Relaxed structures: Cmcm Y3Ge4(001) on Pnma Sr2Si(001)

4 cells of Y3Ge4(001) on 2 of Sr2Si(001), with [100] along [100]; the film is strained by −0.5% and −3.7% in the plane and +1.8% along its normal. The learned potential PET-MAD placed the film on the substrate, for up to three pairs of terminations. DFT then relaxed up to 6 Å on each side of the interface, with the rest of the substrate held and the rest of the film rigid, and the same atoms of each slab alone.

The interface (32 Ge, 20 Si, 40 Sr and 24 Y atoms), relaxed in r2SCAN+rVV10:
116
Lattice="0 8.0908 0 -10.2409 0 0 0 0 50.4" pbc="T T F"
Sr -6.4 3.73 6.86
Sr -1.279 3.73 6.86
Sr -8.968 7.057 7.492
Sr -3.848 7.057 7.492
Si -8.962 2.076 7.641
Si -3.842 2.076 7.641
Sr -6.403 1.156 9.228
Sr -1.282 1.156 9.228
Si -6.407 6.065 9.281
Si -1.286 6.065 9.281
Sr -8.963 4.011 10.072
Sr -3.842 4.011 10.072
Sr -8.957 8.001 11.525
Sr -3.837 8.001 11.525
Si -6.4 2.051 12.233
Si -1.28 2.051 12.233
Sr -6.4 5.275 12.47
Sr -1.28 5.275 12.47
Sr -8.961 2.816 13.958
Sr -3.84 2.816 13.958
Si -8.961 6.04 14.195
Si -3.84 6.04 14.195
Sr -6.4 0.155 14.89
Sr -1.28 0.155 14.89
Sr -6.4 4.2 16.317
Sr -1.28 4.2 16.317
Si -8.961 1.994 17.012
Si -3.84 1.994 17.012
Sr -8.961 6.861 17.25
Sr -3.84 6.861 17.25
Sr -6.4 1.23 18.738
Sr -1.28 1.23 18.738
Si -6.4 6.096 18.975
Si -1.28 6.096 18.975
Sr -8.961 3.891 19.67
Sr -3.84 3.891 19.67
Sr -8.961 7.936 21.097
Sr -3.84 7.936 21.097
Si -6.4 2.051 21.792
Si -1.28 2.051 21.792
Sr -6.4 5.275 22.029
Sr -1.28 5.275 22.029
Sr -8.961 2.816 23.518
Sr -3.84 2.816 23.518
Si -8.961 6.04 23.755
Si -3.84 6.04 23.755
Sr -1.272 0.163 24.363
Sr -6.397 0.078 24.568
Sr -6.33 3.998 25.701
Sr -1.386 3.889 26.087
Si -8.986 1.897 26.54
Si -3.886 1.975 26.648
Sr -9.105 6.908 26.706
Sr -3.69 6.928 26.822
Si -6.393 6.012 27.91
Sr -6.401 1.005 28.557
Si -1.337 5.91 28.709
Sr -8.78 4.127 28.803
Sr -1.118 1.021 28.862
Sr -4.295 4.122 29.394
Ge -1.333 4.003 30.108
Ge -6.878 6.322 30.201
Ge -3.947 0.342 30.96
Ge -8.946 2.251 31.236
Y -1.862 6.384 31.763
Ge -9.975 0.164 32.103
Ge -4.817 2.377 32.132
Ge -4.782 6.267 32.103
Y -6.993 0.306 32.174
Y -1.887 2.246 32.222
Y -7.02 4.251 32.224
Ge -9.915 4.413 32.187
Ge -1.253 0.227 34.227
Y -4.08 0.255 34.237
Ge -1.293 4.318 34.226
Y -9.224 6.343 34.25
Ge -6.39 6.331 34.209
Y -9.214 2.272 34.289
Ge -6.372 2.266 34.286
Y -4.077 4.324 34.271
Ge -9.919 0.267 36.259
Ge -4.798 2.29 36.259
Ge -9.919 4.313 36.259
Ge -4.798 6.335 36.259
Y -6.959 0.26 36.478
Y -1.839 2.282 36.478
Y -6.959 4.305 36.478
Y -1.839 6.328 36.478
Ge -3.586 0.271 37.846
Ge -8.707 2.293 37.846
Ge -3.586 4.316 37.846
Ge -8.707 6.339 37.846
Y -0.207 0.267 39.221
Y -5.328 2.29 39.221
Y -0.207 4.313 39.221
Y -5.328 6.335 39.221
Ge -7.486 0.266 39.415
Ge -2.366 2.289 39.415
Ge -7.486 4.312 39.415
Ge -2.366 6.335 39.415
Ge -5.88 0.269 41.496
Y -3.055 0.267 41.45
Y -8.176 2.29 41.45
Ge -0.76 2.291 41.496
Ge -5.88 4.314 41.496
Y -3.055 4.312 41.45
Y -8.176 6.335 41.45
Ge -0.76 6.337 41.496
Ge -7.442 0.265 43.524
Ge -2.322 2.288 43.524
Ge -7.442 4.31 43.524
Ge -2.322 6.333 43.524
Y -0.219 0.265 43.568
Y -5.34 2.288 43.568
Y -0.219 4.31 43.568
Y -5.34 6.333 43.568

The strained slab of Cmcm Y3Ge4(001) alone (32 Ge and 24 Y atoms), relaxed in r2SCAN+rVV10:
56
Lattice="0 8.0908 0 -10.2409 0 0 0 0 25.92" pbc="T T F"
Ge -3.892 0.24 6.736
Ge -9.012 2.263 6.737
Ge -3.892 4.286 6.736
Ge -9.012 6.309 6.737
Ge -10.035 0.24 7.813
Y -7.015 0.24 7.772
Ge -4.915 2.263 7.813
Y -1.895 2.263 7.772
Ge -10.035 4.286 7.813
Y -7.015 4.285 7.772
Ge -4.915 6.309 7.813
Y -1.895 6.308 7.772
Y -4.064 0.24 10.011
Ge -1.248 0.238 9.956
Y -9.184 2.263 10.011
Ge -6.369 2.261 9.956
Y -4.064 4.286 10.011
Ge -1.248 4.283 9.956
Y -9.184 6.309 10.011
Ge -6.369 6.306 9.956
Ge -9.905 0.243 11.99
Ge -4.784 2.266 11.99
Ge -9.905 4.289 11.99
Ge -4.784 6.312 11.99
Y -6.945 0.236 12.21
Y -1.825 2.259 12.21
Y -6.945 4.281 12.21
Y -1.825 6.304 12.21
Ge -3.572 0.247 13.577
Ge -8.693 2.269 13.577
Ge -3.572 4.292 13.577
Ge -8.693 6.315 13.577
Y -0.193 0.243 14.952
Y -5.314 2.266 14.952
Y -0.193 4.289 14.952
Y -5.314 6.311 14.952
Ge -7.472 0.242 15.146
Ge -2.352 2.265 15.146
Ge -7.472 4.288 15.146
Ge -2.352 6.311 15.146
Ge -5.866 0.245 17.227
Y -3.041 0.243 17.181
Y -8.162 2.266 17.181
Ge -0.746 2.268 17.227
Ge -5.866 4.29 17.227
Y -3.041 4.289 17.181
Y -8.162 6.311 17.181
Ge -0.746 6.313 17.227
Ge -7.428 0.241 19.256
Y -0.205 0.241 19.299
Y -5.326 2.264 19.299
Ge -2.308 2.264 19.256
Ge -7.428 4.287 19.256
Y -0.205 4.286 19.299
Y -5.326 6.309 19.299
Ge -2.308 6.309 19.256

The interface (32 Ge, 20 Si, 40 Sr and 24 Y atoms), relaxed in r2SCAN+rVV10:
116
Lattice="0 8.0908 0 -10.2409 0 0 0 0 50.4" pbc="T T F"
Sr -6.4 3.73 6.671
Sr -1.279 3.73 6.671
Sr -8.968 7.057 7.303
Sr -3.848 7.057 7.303
Si -8.962 2.076 7.451
Si -3.842 2.076 7.451
Sr -6.403 1.156 9.039
Sr -1.282 1.156 9.039
Si -6.407 6.065 9.092
Si -1.286 6.065 9.092
Sr -8.963 4.011 9.883
Sr -3.842 4.011 9.883
Sr -8.957 8.001 11.335
Sr -3.837 8.001 11.335
Si -6.4 2.051 12.043
Si -1.28 2.051 12.043
Sr -6.4 5.275 12.28
Sr -1.28 5.275 12.28
Sr -8.961 2.816 13.769
Sr -3.84 2.816 13.769
Si -8.961 6.04 14.006
Si -3.84 6.04 14.006
Sr -6.4 0.155 14.701
Sr -1.28 0.155 14.701
Sr -6.4 4.2 16.128
Sr -1.28 4.2 16.128
Si -8.961 1.994 16.823
Si -3.84 1.994 16.823
Sr -8.961 6.861 17.06
Sr -3.84 6.861 17.06
Sr -6.4 1.23 18.549
Sr -1.28 1.23 18.549
Si -6.4 6.096 18.786
Si -1.28 6.096 18.786
Sr -8.961 3.891 19.481
Sr -3.84 3.891 19.481
Sr -8.961 7.936 20.908
Sr -3.84 7.936 20.908
Si -6.4 2.051 21.603
Si -1.28 2.051 21.603
Sr -6.4 5.275 21.84
Sr -1.28 5.275 21.84
Sr -8.961 2.816 23.329
Sr -3.84 2.816 23.329
Si -8.961 6.04 23.566
Si -3.84 6.04 23.566
Sr -1.224 0.165 24.238
Sr -6.451 0.112 24.273
Sr -6.445 4.166 25.603
Sr -1.209 4.085 25.693
Si -9 1.904 26.305
Si -3.771 1.919 26.29
Sr -3.757 6.841 26.633
Sr -9.026 6.938 26.948
Sr -6.216 0.987 28.126
Si -6.372 5.859 28.239
Sr -1.503 1.19 28.292
Si -1.25 5.899 28.713
Sr -3.869 4.072 28.79
Sr -8.739 3.701 28.874
Ge -2.837 6.727 30.507
Ge -7.99 0.816 30.702
Ge -3.017 2.282 31.168
Y -5.943 6.654 31.151
Y -0.928 4.537 31.465
Y -0.631 0.434 31.596
Ge -8.287 4.981 31.577
Y -5.991 2.746 31.705
Ge -3.778 4.68 31.958
Ge -8.982 2.617 32.146
Ge -4.688 0.475 33.206
Ge -9.734 6.475 33.269
Y -7.805 0.471 34.128
Y -2.651 6.554 34.086
Y -2.686 2.527 34.164
Y -7.769 4.529 34.396
Ge -5.634 6.498 34.432
Ge -0.54 0.567 34.525
Ge -5.603 2.543 34.527
Ge -0.504 4.428 34.492
Y -4.879 0.498 36.486
Ge -2.077 0.475 36.485
Y -9.999 2.521 36.486
Ge -7.197 2.497 36.485
Y -4.879 4.543 36.486
Ge -2.077 4.52 36.485
Ge -7.197 6.543 36.485
Y -9.999 6.566 36.486
Ge -0.481 0.507 38.512
Ge -5.602 2.53 38.512
Ge -0.481 4.553 38.512
Ge -5.602 6.575 38.512
Y -7.762 0.5 38.731
Y -2.642 2.522 38.731
Y -7.762 4.545 38.731
Y -2.642 6.568 38.731
Ge -4.399 0.502 40.093
Ge -9.52 2.525 40.093
Ge -4.399 4.548 40.093
Ge -9.52 6.57 40.093
Y -1.006 0.499 41.476
Y -6.127 2.522 41.476
Y -1.006 4.544 41.476
Y -6.127 6.567 41.476
Ge -8.3 0.499 41.707
Ge -3.179 2.522 41.707
Ge -8.3 4.545 41.707
Ge -3.179 6.567 41.707
Ge -6.803 0.496 43.749
Ge -1.682 2.519 43.749
Ge -6.803 4.542 43.749
Ge -1.682 6.564 43.749
Y -3.846 0.501 43.753
Y -8.966 2.524 43.753
Y -3.846 4.546 43.753
Y -8.966 6.569 43.753

The strained slab of Cmcm Y3Ge4(001) alone (32 Ge and 24 Y atoms), relaxed in r2SCAN+rVV10:
56
Lattice="0 8.0908 0 -10.2409 0 0 0 0 25.92" pbc="T T F"
Ge -8.049 0.485 6.57
Ge -2.929 2.508 6.571
Ge -8.049 4.53 6.57
Ge -2.929 6.553 6.571
Y -0.838 0.485 7.165
Y -5.958 2.508 7.164
Y -0.838 4.531 7.165
Y -5.958 6.553 7.164
Ge -3.879 0.484 7.846
Ge -8.999 2.507 7.846
Ge -3.879 4.53 7.846
Ge -8.999 6.553 7.845
Y -7.772 0.485 9.803
Y -2.651 2.508 9.803
Y -7.772 4.531 9.803
Y -2.651 6.554 9.803
Ge -0.505 0.495 10.1
Ge -5.625 2.518 10.1
Ge -0.505 4.54 10.1
Ge -5.625 6.563 10.1
Y -4.893 0.496 12.045
Ge -2.091 0.473 12.043
Y -10.013 2.519 12.045
Ge -7.211 2.496 12.043
Y -4.893 4.542 12.045
Ge -2.091 4.519 12.043
Ge -7.211 6.541 12.043
Y -10.013 6.565 12.045
Ge -0.495 0.506 14.07
Ge -5.615 2.529 14.07
Ge -0.495 4.551 14.07
Ge -5.615 6.574 14.07
Y -7.776 0.498 14.289
Y -2.656 2.521 14.289
Y -7.776 4.544 14.289
Y -2.656 6.566 14.289
Ge -4.413 0.501 15.652
Ge -9.533 2.524 15.652
Ge -4.413 4.546 15.652
Ge -9.533 6.569 15.652
Y -1.02 0.497 17.034
Y -6.141 2.52 17.034
Y -1.02 4.543 17.034
Y -6.141 6.566 17.034
Ge -8.313 0.498 17.266
Ge -3.193 2.521 17.266
Ge -8.313 4.544 17.266
Ge -3.193 6.566 17.266
Ge -6.816 0.495 19.308
Y -3.86 0.5 19.311
Y -8.98 2.522 19.311
Ge -1.696 2.518 19.308
Ge -6.816 4.54 19.308
Y -3.86 4.545 19.311
Y -8.98 6.568 19.311
Ge -1.696 6.563 19.308

The interface (32 Ge, 20 Si, 40 Sr and 24 Y atoms), relaxed in r2SCAN+rVV10:
116
Lattice="0 8.0908 0 -10.2409 0 0 0 0 51.2" pbc="T T F"
Sr -6.4 3.73 6.887
Sr -1.279 3.73 6.887
Sr -8.968 7.057 7.519
Sr -3.848 7.057 7.519
Si -8.962 2.076 7.668
Si -3.842 2.076 7.668
Sr -6.403 1.156 9.255
Sr -1.282 1.156 9.255
Si -6.407 6.065 9.309
Si -1.286 6.065 9.309
Sr -8.963 4.011 10.1
Sr -3.842 4.011 10.1
Sr -8.957 8.001 11.552
Sr -3.837 8.001 11.552
Si -6.4 2.051 12.26
Si -1.28 2.051 12.26
Sr -6.4 5.275 12.497
Sr -1.28 5.275 12.497
Sr -8.961 2.816 13.985
Sr -3.84 2.816 13.985
Si -8.961 6.04 14.222
Si -3.84 6.04 14.222
Sr -6.4 0.155 14.917
Sr -1.28 0.155 14.917
Sr -6.4 4.2 16.345
Sr -1.28 4.2 16.345
Si -8.961 1.994 17.04
Si -3.84 1.994 17.04
Sr -8.961 6.861 17.277
Sr -3.84 6.861 17.277
Sr -6.4 1.23 18.765
Sr -1.28 1.23 18.765
Si -6.4 6.096 19.002
Si -1.28 6.096 19.002
Sr -8.961 3.891 19.697
Sr -3.84 3.891 19.697
Sr -8.961 7.936 21.125
Sr -3.84 7.936 21.125
Si -6.4 2.051 21.82
Si -1.28 2.051 21.82
Sr -6.4 5.275 22.057
Sr -1.28 5.275 22.057
Sr -8.961 2.816 23.545
Sr -3.84 2.816 23.545
Si -8.961 6.04 23.782
Si -3.84 6.04 23.782
Sr -6.399 0.16 24.432
Sr -1.292 0.125 24.489
Sr -1.306 4.11 25.833
Sr -6.371 4.157 25.915
Si -8.914 1.956 26.573
Si -3.789 1.961 26.577
Sr -8.911 6.931 26.855
Sr -3.877 6.876 26.88
Sr -6.266 1.24 28.391
Si -1.294 5.918 28.389
Sr -1.217 0.979 28.455
Si -6.414 5.955 28.707
Sr -9.024 4.125 28.916
Sr -3.75 4.069 29.219
Y -1.089 5.945 31.339
Ge -4.281 1.699 31.444
Y -6.311 7.506 31.368
Y -6.348 3.905 31.678
Ge -9.331 8.003 31.668
Ge -4.072 5.799 31.836
Y -1.244 1.877 31.945
Ge -9.316 3.824 31.86
Ge -5.725 1.725 33.616
Ge -0.617 7.849 33.738
Y -8.538 1.798 33.819
Y -3.454 3.801 33.796
Ge -0.626 3.928 33.805
Ge -5.737 5.819 33.75
Y -8.564 5.905 33.785
Y -3.457 7.848 33.762
Ge -4.168 1.794 35.762
Ge -9.257 3.834 35.819
Ge -4.121 5.844 35.821
Ge -9.263 7.889 35.818
Y -1.191 1.81 35.999
Y -6.295 3.825 35.996
Y -1.161 5.866 36.045
Y -6.289 7.859 36.007
Ge -8.097 1.809 37.36
Ge -2.977 3.832 37.36
Ge -8.097 5.855 37.36
Ge -2.977 7.877 37.36
Y -4.715 1.793 38.737
Y -9.835 3.816 38.737
Y -4.715 5.838 38.737
Y -9.835 7.861 38.737
Ge -1.756 1.804 38.955
Ge -6.877 3.827 38.955
Ge -1.756 5.849 38.955
Ge -6.877 7.872 38.955
Y -7.596 1.801 40.941
Y -2.476 3.823 40.941
Y -7.596 5.846 40.941
Y -2.476 7.869 40.941
Ge -0.148 1.8 41.013
Ge -5.269 3.823 41.013
Ge -0.148 5.845 41.013
Ge -5.269 7.868 41.013
Ge -1.758 1.8 42.97
Ge -6.878 3.823 42.97
Ge -1.758 5.846 42.97
Ge -6.878 7.868 42.97
Y -4.671 1.803 43.236
Y -9.792 3.826 43.236
Y -4.671 5.849 43.236
Y -9.792 7.871 43.236
Ge -7.557 1.802 44.326
Ge -2.437 3.825 44.326
Ge -7.557 5.848 44.326
Ge -2.437 7.87 44.326

The strained slab of Cmcm Y3Ge4(001) alone (32 Ge and 24 Y atoms), relaxed in r2SCAN+rVV10:
56
Lattice="0 8.0908 0 -10.2409 0 0 0 0 25.92" pbc="T T F"
Y -1.139 1.805 6.65
Y -6.26 3.828 6.649
Y -1.139 5.851 6.649
Y -6.26 7.873 6.65
Ge -4.174 1.804 6.672
Ge -9.294 3.827 6.672
Ge -4.174 5.849 6.672
Ge -9.294 7.872 6.672
Ge -5.715 1.805 8.696
Ge -0.595 3.828 8.696
Ge -5.715 5.851 8.696
Ge -0.595 7.873 8.696
Y -8.541 1.805 8.765
Y -3.421 3.827 8.765
Y -8.541 5.85 8.765
Y -3.421 7.873 8.765
Ge -4.106 1.805 10.784
Ge -9.226 3.828 10.784
Ge -4.106 5.851 10.784
Ge -9.226 7.873 10.784
Y -1.135 1.805 10.979
Y -6.256 3.828 10.979
Y -1.135 5.85 10.979
Y -6.256 7.873 10.979
Ge -8.052 1.809 12.335
Ge -2.931 3.831 12.335
Ge -8.052 5.854 12.335
Ge -2.931 7.877 12.335
Y -4.669 1.793 13.712
Y -9.789 3.815 13.712
Y -4.669 5.838 13.712
Y -9.789 7.861 13.712
Ge -1.711 1.803 13.93
Ge -6.831 3.826 13.93
Ge -1.711 5.849 13.93
Ge -6.831 7.872 13.93
Y -7.55 1.8 15.916
Y -2.43 3.823 15.916
Y -7.55 5.846 15.916
Y -2.43 7.868 15.916
Ge -0.103 1.799 15.988
Ge -5.223 3.822 15.988
Ge -0.103 5.845 15.988
Ge -5.223 7.867 15.988
Ge -1.712 1.8 17.945
Ge -6.833 3.822 17.945
Ge -1.712 5.845 17.945
Ge -6.833 7.868 17.945
Y -4.626 1.803 18.211
Y -9.746 3.825 18.211
Y -4.626 5.848 18.211
Y -9.746 7.871 18.211
Ge -7.511 1.802 19.3
Ge -2.391 3.824 19.3
Ge -7.511 5.847 19.3
Ge -2.391 7.87 19.3
